Relaxed structures from a DFT study of F on O's site next to N on O's site in HfO2 (P21/c); on the O site with 3 Hf at a mean 2.08 Å and the O site with 3 Hf at a mean 2.08 Å

They can include metastable forms, forms that only their symmetry keeps from distorting, and reference structures, such as a clean host or a free molecule. Many lattices were held, and may come from another functional. Learned potentials proposed many of the starting structures, and made any amorphous part.

A supercell with the defect (1 F, 48 Hf, 1 N and 94 O atoms, charge +1, net moment 1 μB), relaxed in HSE06:
144
Lattice="-4.2489 10.3633 -5.2169 4.2489 10.3633 5.2169 11.0918 -5.1816 -5.2374" pbc="T T T"
Hf 7.666 5.298 -8.875
O 6.16 6.51 -7.952
O 6.657 3.859 -7.731
O 6.652 9.027 -7.737
O 8.49 6.079 -7.088
O 8.473 0.87 -7.037
O 3.359 6.053 -7.032
O 8.467 11.256 -7.035
Hf 5.083 10.145 -6.751
Hf 5.055 4.969 -6.74
Hf 7.301 2.369 -6.302
Hf 2.19 7.565 -6.313
Hf 7.3 7.556 -6.318
O 9.02 8.646 -6.06
O 9.033 -1.73 -6.044
O 3.904 3.458 -6.022
O 9.011 3.481 -6.043
O -1.207 8.649 -6.02
O 3.91 8.643 -6.03
O 10.837 1.265 -5.353
O 10.853 6.436 -5.357
O 10.966 -3.924 -5.32
O 5.736 1.252 -5.34
O 0.625 6.447 -5.337
O 5.736 6.437 -5.341
O 0.632 11.619 -5.344
O 5.73 11.615 -5.335
O 10.853 11.629 -5.337
O 6.213 3.924 -5.118
O 1.106 9.108 -5.114
O 6.22 9.101 -5.12
O 8.044 1.724 -4.432
O 2.938 6.902 -4.428
O 8.054 6.893 -4.447
F -2.103 12.042 -4.392
O 2.923 12.093 -4.42
O 8.033 12.082 -4.43
Hf 9.761 -2.374 -4.157
Hf 9.756 2.822 -4.151
Hf 9.767 7.985 -4.157
Hf 9.735 13.149 -4.156
Hf 4.648 2.801 -4.139
Hf -0.463 7.989 -4.142
Hf 4.655 7.983 -4.145
Hf -0.287 13.194 -4.126
Hf 4.654 13.168 -4.14
Hf 6.875 0.21 -3.71
Hf 11.934 0.24 -3.71
Hf 1.765 5.409 -3.71
Hf 6.872 5.397 -3.704
Hf 11.992 5.393 -3.71
Hf 1.779 10.563 -3.698
Hf 6.866 10.573 -3.702
Hf 11.982 10.581 -3.712
Hf 6.874 15.759 -3.708
O 8.599 -0.872 -3.431
O 3.469 4.302 -3.408
O 8.586 4.315 -3.423
O -1.643 9.519 -3.432
O 3.482 9.486 -3.415
O 8.593 9.491 -3.435
O 3.497 14.689 -3.423
O 8.595 14.674 -3.415
O 5.311 1.331 -2.734
O 10.388 1.352 -2.726
O 0.195 6.515 -2.726
O 5.303 6.512 -2.73
O 10.428 6.519 -2.742
O 0.205 11.704 -2.73
O 5.3 11.694 -2.725
O 10.418 11.708 -2.73
O 5.312 16.884 -2.734
O 5.787 -1.33 -2.511
O 0.676 3.849 -2.514
O 5.784 3.845 -2.504
O 10.899 3.857 -2.516
O 0.66 9.029 -2.502
O 5.786 9.026 -2.504
O 10.901 9.031 -2.519
O 0.727 14.219 -2.51
O 5.793 14.207 -2.505
O 2.491 0.886 -1.778
O 7.616 0.859 -1.821
O 2.5 6.048 -1.817
O 7.617 6.058 -1.821
O 12.747 6.059 -1.829
O 2.501 11.223 -1.808
O 7.614 11.234 -1.821
O 2.513 16.428 -1.81
Hf 4.216 -0.213 -1.535
Hf -0.908 4.976 -1.532
Hf 4.214 4.968 -1.538
Hf 9.332 4.972 -1.537
Hf 4.22 10.144 -1.524
Hf 9.33 10.147 -1.544
Hf -0.893 10.153 -1.528
Hf -0.902 15.341 -1.512
Hf 4.232 15.333 -1.534
Hf 1.311 2.431 -1.155
Hf 6.466 2.367 -1.113
Hf 11.54 2.383 -1.098
Hf 1.326 7.552 -1.086
Hf 6.444 7.56 -1.094
Hf 11.557 7.556 -1.107
Hf 1.339 12.736 -1.081
Hf 6.438 12.733 -1.091
Hf 1.331 17.918 -1.079
O 3.064 3.436 -0.772
O 8.169 3.454 -0.82
O 13.261 3.473 -0.815
O 3.039 8.638 -0.798
O 8.161 8.649 -0.812
O 3.051 13.825 -0.813
O 4.882 6.436 -0.118
O 9.993 6.443 -0.128
O 4.871 11.617 -0.114
O 0.24 3.918 0.092
O 5.393 3.941 0.107
O 10.465 3.929 0.103
O 0.242 9.103 0.112
O 5.35 9.107 0.114
O 10.478 9.105 0.094
O 0.24 14.288 0.106
O 5.355 14.295 0.102
O 0.221 19.453 0.12
O 2.086 6.856 0.792
O 7.192 6.921 0.793
O 12.314 6.886 0.775
O 2.072 12.082 0.796
O 7.176 12.082 0.803
O 2.068 17.272 0.807
Hf 3.786 7.981 1.08
Hf 8.909 7.997 1.071
Hf 3.781 13.174 1.063
Hf 6.043 5.426 1.527
Hf 6.007 10.577 1.525
N 2.56 4.221 1.815
O 2.615 9.483 1.817
O 7.725 9.502 1.805
O 2.614 14.681 1.801
O 4.439 6.506 2.493
O 4.441 11.713 2.496
O 4.921 9.029 2.728
Hf 3.357 10.144 3.696
